Crystal record: NaCuFeTeSe (P3m1)

This crystal was modelled from NaCuMnTe2 (P3m1; itself a constructed crystal) by making a 3 + 3 superlattice of Te and Se (0001) planes, then replacing Mn by Fe.

The geometry is from PBEsol (Quantum ESPRESSO, 45 Ry cutoff) under symmetry constraints. Single-point runs followed with the hybrid HSE06 (VASP). Values from the machine-learned potential PET-OMat-S follow a separate relaxation.

Computing times, on virtual CPUs of a shared AMD EPYC server
Method | k-points | One run
PBEsol (Quantum ESPRESSO) | 10×10×2 | 6 min on 16 CPUs
HSE06 (VASP) | 5×5×1 | not given
PET-OMat-S | n/a | under 1 s on 1 CPU
One run is the wall time to compute the 15-atom cell from scratch, at fixed geometry with those k-points, plus any analysis of its bands, orbitals and charges, which differs between methods.

Bulk NaCuFeTeSe was computed with parallel spins. At its relaxed geometry under PBEsol, one antiparallel start ends within 15 meV per magnetic atom, so the true order is left open.

The crystal is trigonal (P3m1). Its primitive cell in fractional coordinates:
a, b, c = 4.013, 4.013, 22.624 Å; α, β, γ = 90°, 90°, 120°
Na 0 0 0.3368
Na 0 0 0.6432
Na 0 0 0.0025
Fe 0.6667 0.3333 0.2129
Fe 0.6667 0.3333 0.5232
Fe 0.6667 0.3333 0.8539
Cu 0.3333 0.6667 0.1468
Cu 0.3333 0.6667 0.4533
Cu 0.3333 0.6667 0.7911
Se 0.3333 0.6667 0.2524
Se 0.3333 0.6667 0.5616
Se 0.6667 0.3333 0.4173
Te 0.3333 0.6667 0.9067
Te 0.6667 0.3333 0.097
Te 0.6667 0.3333 0.7403

At 0 K, PET-OMat-S finds no imaginary vibration in a supercell of 60 atoms.

Method | Formation energy (eV/atom) | Spin moment per atom (μB) | Volume per atom (Å³) | Bulk modulus (GPa)
PBEsol | −0.261 | 0.73 | 21.03 | n/a
HSE06 | n/a | 0.80 | n/a | n/a
PET-OMat-S | −0.306 | n/a | 22.35 | 36

It has no band gap in PBEsol, and the states at the Fermi level are mainly Fe d. PBEsol+DMFT in the program w2dynamics has no result, as its self-consistent loop didn't settle.